Relaxed surfaces of Sc2FeRh (Fm-3m)

Miller indices refer to the conventional cell with roughly a = 6.4 Å. A slab's termination, or an adsorbate's site, needn't be the most stable one. Unless it was free, the lattice is the bulk crystal's, which may come from another functional.

A (111) slab (24 Fe, 24 Rh and 48 Sc atoms, net moment 1.5 μB), relaxed in r2SCAN with the first 32 atoms held:
96
Lattice="7.9889 0 0 0 17.9576 0 0 0 25.1121" pbc="T T F"
Fe 5.466 0 11.163
Fe 1.472 2.245 11.163
Fe 5.466 4.489 11.163
Fe 1.472 6.734 11.163
Fe 5.466 8.979 11.163
Fe 1.472 11.223 11.163
Fe 5.466 13.468 11.163
Fe 1.472 15.713 11.163
Sc 2.838 0 12.092
Sc 6.833 2.245 12.092
Sc 2.838 4.489 12.092
Sc 6.833 6.734 12.092
Sc 2.838 8.979 12.092
Sc 6.833 11.223 12.092
Sc 2.838 13.468 12.092
Sc 6.833 15.713 12.092
Rh 0.21 0 13.02
Rh 4.205 2.245 13.02
Rh 0.21 4.489 13.02
Rh 4.205 6.734 13.02
Rh 0.21 8.979 13.02
Rh 4.205 11.223 13.02
Rh 0.21 13.468 13.02
Rh 4.205 15.713 13.02
Sc 5.571 0 13.949
Sc 1.577 2.245 13.949
Sc 5.571 4.489 13.949
Sc 1.577 6.734 13.949
Sc 5.571 8.979 13.949
Sc 1.577 11.223 13.949
Sc 5.571 13.468 13.949
Sc 1.577 15.713 13.949
Sc 4.649 11.922 7.129
Fe 3.506 9.897 7.201
Fe 5.366 2.323 7.434
Fe 7.434 3.406 7.379
Fe 7.742 0.782 7.513
Fe 3.364 7.44 7.513
Fe 1.314 8.621 7.481
Fe 7.401 13.528 7.796
Sc 1.15 6.1 8.073
Sc 5.311 4.882 8.162
Sc 1.939 2.315 8.282
Sc 5.836 9.003 8.257
Sc 1.47 11.386 8.376
Sc 1.479 15.733 8.393
Sc 5.32 17.675 8.425
Fe 5.306 13.681 8.945
Rh 6.807 11.348 9.225
Rh 2.801 0.001 9.407
Rh 2.86 4.509 9.394
Rh 6.825 6.735 9.396
Rh 2.782 13.501 9.374
Rh 6.834 15.724 9.363
Rh 6.846 2.119 9.489
Rh 2.82 9.037 9.485
Sc 4.219 11.234 10.15
Sc 4.241 2.261 10.212
Sc 0.084 4.406 10.217
Sc 4.102 6.779 10.214
Sc 0.204 8.973 10.198
Sc 0.193 17.932 10.225
Sc 0.109 13.487 10.291
Sc 4.092 15.7 10.317
Fe 2.923 0.006 14.937
Fe 6.916 2.237 14.939
Fe 2.917 4.497 14.94
Fe 6.914 6.723 14.942
Fe 2.919 8.986 14.943
Fe 6.916 11.219 14.933
Fe 2.922 13.476 14.941
Fe 6.915 15.704 14.939
Sc 4.258 2.257 15.811
Sc 0.265 4.472 15.818
Sc 4.259 6.749 15.811
Sc 0.262 8.968 15.81
Sc 4.258 11.234 15.81
Sc 0.267 13.457 15.811
Sc 4.263 15.726 15.814
Sc 0.264 17.945 15.808
Rh 5.624 0 16.602
Rh 1.629 2.244 16.602
Rh 5.624 4.488 16.596
Rh 1.63 6.733 16.596
Rh 5.623 8.978 16.601
Rh 1.627 11.225 16.602
Rh 5.626 13.468 16.597
Rh 1.634 15.713 16.599
Sc 2.921 0.018 17.591
Sc 6.919 2.225 17.595
Sc 2.932 4.509 17.597
Sc 6.917 6.714 17.594
Sc 2.926 8.992 17.593
Sc 6.914 11.206 17.591
Sc 2.931 13.483 17.596
Sc 6.929 15.698 17.594

A (210) slab (8 Fe, 8 Rh and 16 Sc atoms, net moment 3.1 μB), relaxed in r2SCAN:
32
Lattice="6.349 0 0 3.1745 7.3311 0 0 0 26.3457" pbc="T T F"
Sc 4.812 0.962 7.639
Fe 1.554 0.933 7.928
Rh 3.166 6.265 8.467
Sc 7.974 3.946 8.791
Sc 4.748 4.06 8.879
Rh 3.246 1.884 9.523
Fe 6.288 1.863 9.467
Sc 4.819 6.972 10.325
Sc 7.937 6.912 10.378
Fe 3.15 4.704 10.941
Rh 6.35 4.671 10.965
Sc 1.585 2.5 11.686
Sc 4.756 2.525 11.725
Fe 3.168 0.307 12.481
Rh 6.358 0.284 12.469
Sc 4.767 5.402 13.16
Sc 7.931 5.365 13.186
Fe 6.355 3.129 13.865
Rh 3.166 3.152 13.877
Sc 4.767 0.911 14.621
Sc 1.589 0.936 14.66
Fe 3.199 6.063 15.405
Rh 6.348 6.097 15.38
Sc 7.879 3.795 16.021
Sc 4.76 3.855 15.968
Rh 6.278 1.552 16.823
Fe 3.235 1.573 16.879
Sc 7.949 6.707 17.467
Sc 4.724 6.821 17.555
Rh 3.183 4.502 17.878
Fe 1.62 2.503 18.418
Sc 4.711 2.474 18.706

A (311) slab (24 Fe, 24 Rh and 48 Sc atoms), relaxed in r2SCAN:
96
Lattice="7.9889 0 0 -2.1024 17.3568 0 0 0 26.4261" pbc="T T F"
Fe 5.567 3.037 7.412
Fe 6.761 7.265 7.494
Sc 2.834 1.384 7.92
Sc 4.179 5.737 7.917
Sc 5.622 10.05 7.936
Sc -0.858 14.438 7.96
Rh 6.585 5.008 8.595
Rh -0.007 9.216 8.65
Rh 5.227 0.914 8.669
Rh 1.567 13.807 8.742
Sc 2.647 8.545 8.835
Sc 4.229 12.928 8.844
Sc 1.257 4.212 8.853
Sc 5.752 17.348 8.859
Fe 5.348 7.743 9.217
Fe 3.891 3.438 9.254
Fe -1.21 12.111 9.318
Fe 0.321 16.474 9.346
Sc 1.435 11.33 9.695
Sc 3.007 15.74 9.756
Sc 0.038 6.934 9.937
Sc 6.636 2.671 9.982
Rh 1.309 1.885 10.25
Rh 2.718 6.187 10.205
Rh 4.117 10.544 10.158
Rh 5.657 14.92 10.186
Sc 6.733 9.728 10.814
Sc 3.872 1.098 10.893
Sc 5.298 5.405 10.851
Sc 0.235 14.1 10.857
Fe 6.528 0.27 11.248
Fe 1.435 8.996 11.217
Fe 2.894 13.331 11.161
Fe 0.013 4.613 11.309
Sc 4.055 8.195 11.698
Sc 5.499 12.524 11.719
Sc 2.636 3.859 11.765
Sc -0.966 16.873 11.761
Rh 0.149 11.714 12.236
Rh 5.271 3.053 12.327
Rh 6.694 7.356 12.309
Rh 1.67 16.086 12.26
Sc 2.797 10.96 12.647
Sc 1.38 6.597 12.748
Sc 4.268 15.276 12.675
Sc -0.088 2.243 12.775
Fe 2.56 1.474 13.225
Fe 4.026 5.821 13.225
Fe 5.433 10.129 13.198
Fe -1.09 14.477 13.198
Sc 1.559 13.707 13.648
Sc 5.191 0.675 13.748
Sc 0.091 9.354 13.675
Sc 6.663 4.991 13.775
Rh 2.766 8.595 14.114
Rh 4.189 12.898 14.096
Rh 1.321 4.237 14.187
Rh 5.687 17.221 14.163
Sc 3.96 3.427 14.704
Sc 5.405 7.756 14.724
Sc -1.165 12.092 14.658
Sc 0.334 16.434 14.662
Fe 1.457 11.338 15.114
Fe 0.035 6.954 15.207
Fe 2.932 15.68 15.175
Fe 6.565 2.62 15.262
Sc 5.588 14.853 15.53
Sc 1.236 1.851 15.566
Sc 2.727 6.223 15.609
Sc 4.162 10.546 15.572
Rh 3.802 1.031 16.237
Rh 6.742 9.763 16.219
Rh 0.162 14.066 16.173
Rh 5.343 5.407 16.265
Sc 2.824 13.281 16.441
Sc 1.433 9.017 16.486
Sc 6.452 0.211 16.666
Sc 0.036 4.62 16.728
Fe 2.68 3.839 17.104
Fe -0.953 16.834 17.077
Fe 4.112 8.207 17.205
Fe 5.569 12.513 17.169
Sc 5.23 3.023 17.578
Sc 6.812 7.406 17.589
Sc 0.214 11.739 17.57
Sc 1.606 15.959 17.564
Rh -0.097 2.143 17.681
Rh 1.478 6.735 17.773
Rh 2.875 10.944 17.828
Rh 4.233 15.037 17.754
Sc 2.328 1.513 18.463
Sc 3.837 5.9 18.487
Sc 5.282 10.216 18.505
Sc -1.363 14.568 18.503
Fe 2.701 8.685 18.929
Fe 3.893 12.914 19.012
